Relaxed surfaces of GdV2O4 (Pnma)

Miller indices refer to the conventional cell with roughly a = 9.1 Å, b = 3.1 Å, c = 10.6 Å. A slab's termination, or an adsorbate's site, needn't be the most stable one. Unless it was free, the lattice is the bulk crystal's, which may come from another functional.

A (101) slab (16 Gd, 64 O and 32 V atoms), relaxed in r2SCAN:
112
Lattice="6.1718 0 0 2.9742 14.1526 0 0 0 31.8796" pbc="T T F"
O 2.298 3.86 9.001
O 5.386 3.86 9.001
O 2.333 0.494 9.426
O 5.415 0.494 9.426
V 3.843 5.245 9.449
V 6.929 5.244 9.451
Gd 0.748 2.299 9.779
Gd 3.834 2.303 9.78
O 2.294 6.593 9.992
O 5.381 6.593 9.992
V 3.776 13.392 10.051
V 6.862 13.391 10.051
O 5.334 11.97 10.561
O 8.419 11.97 10.561
V 3.81 10.617 11.042
V 6.896 10.62 11.041
O 3.824 4.752 11.272
O 6.911 4.753 11.273
O 2.275 9.19 11.516
O 5.362 9.19 11.516
O 2.279 2.407 11.562
O 5.365 2.407 11.561
Gd 3.827 7.291 11.572
Gd 6.913 7.292 11.573
O 3.778 14.074 11.92
O 6.865 14.074 11.919
V 2.35 4.287 12.411
V 5.435 4.287 12.411
V 0.767 1.71 12.785
V 3.853 1.71 12.785
O 3.751 11.076 12.987
O 6.836 11.076 12.987
Gd 5.32 12.882 13.084
Gd 8.406 12.882 13.085
O 2.3 6.18 13.166
O 5.386 6.181 13.167
V 2.216 9.722 13.551
V 5.302 9.722 13.551
O 0.837 3.536 13.658
O 3.922 3.536 13.658
O 3.841 8.449 13.941
O 6.927 8.449 13.94
O 2.381 1.227 13.963
O 5.467 1.227 13.963
V 3.842 6.546 14.594
V 6.927 6.546 14.594
O 3.79 13.27 14.797
O 6.876 13.27 14.797
Gd 2.366 3.245 15.425
Gd 5.452 3.245 15.425
O 2.246 10.453 15.502
O 5.332 10.453 15.502
V 2.367 0.28 15.692
V 5.453 0.279 15.692
O 2.29 7.16 15.912
O 5.376 7.16 15.912
O 3.881 4.92 15.967
O 6.967 4.92 15.967
V 3.805 11.8 16.187
V 6.891 11.8 16.187
O 0.84 1.627 16.378
O 3.926 1.627 16.377
Gd 3.806 8.835 16.455
Gd 6.892 8.835 16.455
O 5.356 12.962 17.083
O 8.442 12.962 17.083
V 2.33 5.534 17.285
V 5.416 5.534 17.286
O 2.331 3.63 17.939
O 5.417 3.631 17.939
O 3.791 10.853 17.916
O 6.877 10.853 17.916
O 2.249 8.543 18.222
O 5.336 8.544 18.222
V 0.87 2.358 18.328
V 3.956 2.358 18.328
O 3.872 5.899 18.713
O 6.957 5.899 18.713
Gd 3.826 13.351 18.795
Gd 6.912 13.35 18.795
O 2.421 1.004 18.893
O 5.507 1.004 18.893
V 2.319 10.37 19.095
V 5.404 10.37 19.095
V 3.822 7.793 19.468
V 6.908 7.793 19.468
O 5.367 12.159 19.96
O 8.454 12.158 19.96
Gd 2.344 4.787 20.306
Gd 5.43 4.789 20.307
O 3.892 9.673 20.318
O 6.979 9.673 20.318
O 0.811 2.89 20.363
O 3.895 2.889 20.364
O 2.347 7.327 20.607
O 5.433 7.328 20.607
V 2.362 1.46 20.838
V 5.448 1.462 20.837
O 0.838 0.11 21.318
O 3.924 0.109 21.318
V 5.37 12.841 21.829
V 8.456 12.84 21.829
O 3.876 5.487 21.887
O 6.963 5.487 21.887
Gd 2.337 9.78 22.1
Gd 5.423 9.777 22.1
V 2.329 6.836 22.428
V 5.415 6.835 22.43
O 3.843 11.586 22.454
O 6.924 11.586 22.454
O 3.872 8.219 22.879
O 6.959 8.219 22.879

A (100) slab (16 Gd, 64 O and 32 V atoms, net moment 2.3 μB), relaxed in r2SCAN:
112
Lattice="6.1718 0 0 2.9742 10.7152 0 0 0 33.9496" pbc="T T F"
Gd 2.273 5.929 7.638
Gd 0.684 1.876 8.11
O 2.128 3.83 8.151
O 5.374 3.598 8.266
O 2.206 0.3 8.817
O 5.429 0.306 8.839
O 3.766 6.039 9.145
O 6.922 6.232 9.11
V 3.92 4.004 9.391
V 6.831 9.819 9.412
V 3.759 9.714 9.482
V 6.821 4.283 9.579
O 5.348 8.536 9.904
O 8.453 8.507 9.858
O 0.731 2.347 10.286
O 3.782 2.376 10.403
V 5.37 6.603 10.388
V 2.257 6.617 10.559
V 2.317 1.085 10.775
V 5.337 1.086 10.786
O 2.262 4.576 10.872
O 5.334 4.582 10.88
O 6.85 10.438 11.257
O 3.748 10.46 11.256
O 3.818 7.191 11.925
O 6.892 7.185 11.935
Gd 5.321 8.978 12.309
Gd 8.407 9.003 12.325
Gd 3.824 3.692 12.399
Gd 6.926 3.672 12.428
O 2.306 1.856 12.744
O 5.396 1.864 12.733
O 5.393 5.05 13.547
O 2.295 5.052 13.551
V 3.822 6.448 13.886
V 6.904 6.45 13.886
O 3.769 9.872 13.87
O 6.851 9.877 13.868
V 0.761 1.21 14.074
V 3.844 1.216 14.071
O 2.204 7.655 14.432
O 5.293 7.658 14.433
O 3.855 3.049 14.891
O 6.942 3.048 14.89
V 5.303 9.494 15.248
V 8.387 9.498 15.251
V 2.241 4.256 15.429
V 5.325 4.254 15.426
O 2.296 0.822 15.477
O 5.378 0.828 15.475
O 3.759 5.665 15.79
O 6.843 5.666 15.786
O 3.752 8.863 16.601
O 6.835 8.862 16.6
Gd 2.222 7.035 16.923
Gd 5.307 7.033 16.926
Gd 0.734 1.675 17.024
Gd 3.821 1.677 17.027
O 5.351 3.506 17.349
O 2.262 3.504 17.35
O 2.27 0.308 18.163
O 5.358 0.308 18.159
O 3.78 6.186 18.475
O 6.869 6.18 18.473
V 3.726 9.611 18.524
V 6.814 9.613 18.521
V 3.814 4.14 18.698
V 6.902 4.136 18.702
O 5.343 8.405 19.059
O 8.428 8.406 19.059
O 0.72 2.3 19.516
O 3.803 2.297 19.517
V 2.246 6.574 19.878
V 5.334 6.568 19.876
V 2.331 1.093 20.064
V 5.421 1.091 20.064
O 2.278 4.519 20.082
O 5.368 4.514 20.08
O 3.795 10.407 20.403
O 6.868 10.409 20.399
O 3.797 7.222 21.216
O 6.879 7.213 21.205
Gd 5.327 9.03 21.522
Gd 3.834 3.646 21.625
Gd 6.92 3.62 21.641
Gd 8.397 9.05 21.551
O 2.319 1.827 22.015
O 5.416 1.833 22.025
O 2.277 5.081 22.693
O 5.346 5.102 22.693
O 3.736 9.94 23.07
O 6.835 9.933 23.077
V 3.739 6.444 23.164
V 6.89 6.443 23.175
V 3.856 1.26 23.391
O 2.183 7.733 23.546
V 0.797 1.245 23.562
O 5.304 7.705 23.663
O 6.947 3.179 24.045
O 3.88 3.15 24.092
V 5.222 9.64 24.371
V 5.358 4.357 24.468
V 2.258 4.461 24.537
V 8.493 9.361 24.559
O 5.365 0.682 24.804
O 2.349 0.874 24.839
O 3.831 5.664 25.111
O 6.779 5.658 25.133
O 3.775 8.955 25.684
Gd 5.257 7.234 25.839
O 6.701 9.188 25.798
Gd 3.871 0.572 26.312

A (001) slab (8 Gd, 32 O and 16 V atoms), relaxed in r2SCAN:
56
Lattice="6.1718 0 0 0 9.2455 0 0 0 25.3347" pbc="T T F"
O 2.189 0.115 7.835
O 5.275 0.115 7.835
O 0.706 6.652 8.529
O 3.791 6.652 8.529
Gd 2.226 2.177 8.595
Gd 5.312 2.177 8.595
V 2.227 5.389 8.742
V 5.313 5.389 8.742
V 0.724 8.526 8.811
V 3.81 8.526 8.811
O 0.684 3.815 8.885
O 3.77 3.815 8.885
O 0.671 1.144 9.906
O 3.757 1.144 9.906
O 2.294 8.155 10.329
O 5.38 8.155 10.329
O 2.277 5.291 10.753
O 5.363 5.291 10.753
V 0.735 3.918 11.145
V 3.821 3.918 11.145
V 2.228 0.687 11.248
V 5.314 0.687 11.248
Gd 0.746 6.909 11.546
Gd 3.832 6.909 11.546
O 2.274 2.579 11.934
O 5.36 2.579 11.934
O 0.768 0.12 12.38
O 3.854 0.12 12.38
O 0.719 4.742 12.955
O 3.805 4.742 12.955
O 2.299 7.202 13.401
O 5.385 7.202 13.401
Gd 0.741 2.286 13.789
Gd 3.827 2.286 13.789
V 2.345 5.31 14.087
V 5.43 5.31 14.087
V 0.752 8.54 14.19
V 3.838 8.54 14.19
O 2.296 0.668 14.582
O 5.382 0.668 14.582
O 2.279 3.533 15.006
O 5.365 3.533 15.006
O 0.816 5.767 15.429
O 3.902 5.767 15.429
V 0.763 3.903 16.524
V 3.849 3.903 16.524
O 0.803 8.438 16.45
O 3.889 8.438 16.45
V 2.346 0.766 16.593
V 5.432 0.766 16.593
Gd 2.347 6.8 16.74
Gd 5.433 6.8 16.74
O 0.782 2.03 16.806
O 3.867 2.03 16.806
O 2.384 4.738 17.5
O 5.47 4.738 17.5
